Relaxed crystal structures

Ba3Te4O11 (P-1), relaxed in r2SCAN:
{"group": "P-1", "cell": {"a": 7.948, "b": 9.518, "c": 10.079, "alpha": 97.93, "beta": 110.9, "gamma": 103.06}, "sites": [["Ba", "2i", 0.1416, 0.4089, 0.1767], ["Ba", "2i", 0.2839, 0.5432, 0.6269], ["Ba", "2i", 0.3097, 0.015, 0.1131], ["Te", "2i", 0.0497, 0.7596, 0.2829], ["Te", "2i", 0.0776, 0.8773, 0.7029], ["Te", "2i", 0.4391, 0.1935, 0.5387], ["Te", "2i", 0.4716, 0.3078, 0.943], ["O", "2i", 0.0039, 0.0573, 0.1535], ["O", "2i", 0.0581, 0.6771, 0.1082], ["O", "2i", 0.0657, 0.602, 0.3721], ["O", "2i", 0.1474, 0.2787, 0.4129], ["O", "2i", 0.2097, 0.7601, 0.8051], ["O", "2i", 0.264, 0.3518, 0.8104], ["O", "2i", 0.334, 0.8658, 0.3606], ["O", "2i", 0.4, 0.3156, 0.1], ["O", "2i", 0.405, 0.1023, 0.8787], ["O", "2i", 0.4612, 0.6075, 0.3608], ["O", "2i", 0.4817, 0.2069, 0.372]]}

BaW2O6 (C2/m), relaxed in r2SCAN:
{"group": "C2/m", "cell": {"a": 5.084, "b": 8.895, "c": 6.053, "beta": 95.24}, "sites": [["Ba", "2a", 0, 0, 0], ["W", "4h", 0, 0.3563, 0.5], ["O", "4i", 0.3796, 0, 0.7177], ["O", "8j", 0.1867, 0.1877, 0.3236]]}

CaW2O6 (Pnma), relaxed in r2SCAN:
{"group": "Pnma", "cell": {"a": 11.107, "b": 7.497, "c": 5.377}, "sites": [["Ca", "4c", 0.462, 0.25, 0.0481], ["W", "8d", 0.3634, 0.5008, 0.5513], ["O", "8d", 0.2724, 0.4574, 0.8431], ["O", "8d", 0.5197, 0.4634, 0.737], ["O", "4c", 0.6252, 0.25, 0.3671], ["O", "4c", 0.362, 0.25, 0.4661]]}
